Relaxed structures: NaLi3H4Se4

In NaLi3H4Se4, every Na atom was replaced by K or Ag. Each began in the structure of NaLi3H4Se4, and the atoms and the lattice relaxed within its symmetry.

NaLi3H4Se4 (P2), relaxed in HSE06:
{"group": "P2", "cell": {"a": 6.029, "b": 5.962, "c": 6.69, "beta": 94.43}, "sites": [["H", "2e", 0.0726, 0.4437, 0.218], ["H", "2e", 0.4384, 0.9333, 0.7768], ["Li", "1b", 0, 0.0255, 0.5], ["Li", "1c", 0.5, 0.4885, 0], ["Li", "1d", 0.5, 0.5221, 0.5], ["Na", "1a", 0, 0.9704, 0], ["Se", "2e", 0.2475, 0.276, 0.2646], ["Se", "2e", 0.2714, 0.7582, 0.7287]]}

KLi3H4Se4 (P2), unstable to distortion according to a learned potential, relaxed in PBEsol:
{"group": "P2", "cell": {"a": 6.155, "b": 5.834, "c": 6.913, "beta": 103.55}, "sites": [["H", "2e", 0.0339, 0.4256, 0.1912], ["H", "2e", 0.4674, 0.9499, 0.7872], ["K", "1a", 0, 0.8679, 0], ["Li", "1b", 0, 0.0597, 0.5], ["Li", "1c", 0.5, 0.4904, 0], ["Li", "1d", 0.5, 0.5479, 0.5], ["Se", "2e", 0.2363, 0.2839, 0.2675], ["Se", "2e", 0.2968, 0.772, 0.7074]]}

KLi3H4Se4 (P2), unstable to distortion according to a learned potential, relaxed in r2SCAN:
{"group": "P2", "cell": {"a": 6.312, "b": 5.88, "c": 6.963, "beta": 102.91}, "sites": [["H", "2e", 0.0431, 0.4334, 0.2029], ["H", "2e", 0.4569, 0.9473, 0.7837], ["K", "1a", 0, 0.8689, 0], ["Li", "1b", 0, 0.0542, 0.5], ["Li", "1c", 0.5, 0.4946, 0], ["Li", "1d", 0.5, 0.5418, 0.5], ["Se", "2e", 0.2324, 0.2851, 0.2693], ["Se", "2e", 0.2973, 0.7689, 0.7076]]}

Li3AgH4Se4 (P2), relaxed in PBEsol:
{"group": "P2", "cell": {"a": 6.042, "b": 5.576, "c": 6.354, "beta": 93.75}, "sites": [["Ag", "1a", 0, 0.9501, 0], ["H", "2e", 0.0904, 0.4691, 0.1974], ["H", "2e", 0.4375, 0.9503, 0.7837], ["Li", "1b", 0, 0.0207, 0.5], ["Li", "1c", 0.5, 0.4743, 0], ["Li", "1d", 0.5, 0.5027, 0.5], ["Se", "2e", 0.2396, 0.2622, 0.2505], ["Se", "2e", 0.2691, 0.7588, 0.7412]]}

Li3AgH4Se4 (P2), relaxed in r2SCAN:
{"group": "P2", "cell": {"a": 5.997, "b": 5.87, "c": 6.389, "beta": 93.15}, "sites": [["Ag", "1a", 0, 0.9667, 0], ["H", "2e", 0.0766, 0.4529, 0.2132], ["H", "2e", 0.444, 0.9357, 0.7756], ["Li", "1b", 0, 0.0222, 0.5], ["Li", "1c", 0.5, 0.4867, 0], ["Li", "1d", 0.5, 0.5085, 0.5], ["Se", "2e", 0.2408, 0.2705, 0.2531], ["Se", "2e", 0.269, 0.7633, 0.7392]]}

Li3AgH4Se4 (P2), held on the lattice of NaLi3H4Se4, relaxed in HSE06:
{"group": "P2", "cell": {"a": 6.022, "b": 5.969, "c": 6.691, "beta": 94.4}, "sites": [["Ag", "1a", 0, 0.9727, 0], ["H", "2e", 0.0752, 0.4462, 0.2132], ["H", "2e", 0.441, 0.9321, 0.7824], ["Li", "1b", 0, 0.0251, 0.5], ["Li", "1c", 0.5, 0.4858, 0], ["Li", "1d", 0.5, 0.5177, 0.5], ["Se", "2e", 0.2434, 0.2709, 0.2544], ["Se", "2e", 0.2645, 0.7645, 0.7442]]}

Li3AgH4Se4 (P2), held on the lattice of NaLi3H4Se4, relaxed in PBEsol:
{"group": "P2", "cell": {"a": 5.908, "b": 5.837, "c": 6.665, "beta": 96.39}, "sites": [["Ag", "1a", 0, 0.9619, 0], ["H", "2e", 0.0729, 0.4498, 0.1939], ["H", "2e", 0.4482, 0.9331, 0.8005], ["Li", "1b", 0, 0.0347, 0.5], ["Li", "1c", 0.5, 0.4749, 0], ["Li", "1d", 0.5, 0.5265, 0.5], ["Se", "2e", 0.2435, 0.2674, 0.2518], ["Se", "2e", 0.2614, 0.7652, 0.7485]]}

Li3AgH4Se4 (P2), held on the lattice of NaLi3H4Se4, relaxed in r2SCAN:
{"group": "P2", "cell": {"a": 6.011, "b": 5.947, "c": 6.667, "beta": 94.89}, "sites": [["Ag", "1a", 0, 0.9669, 0], ["H", "2e", 0.0751, 0.4463, 0.2058], ["H", "2e", 0.442, 0.9322, 0.788], ["Li", "1b", 0, 0.0292, 0.5], ["Li", "1c", 0.5, 0.4835, 0], ["Li", "1d", 0.5, 0.5204, 0.5], ["Se", "2e", 0.243, 0.2706, 0.2532], ["Se", "2e", 0.2643, 0.7654, 0.7443]]}
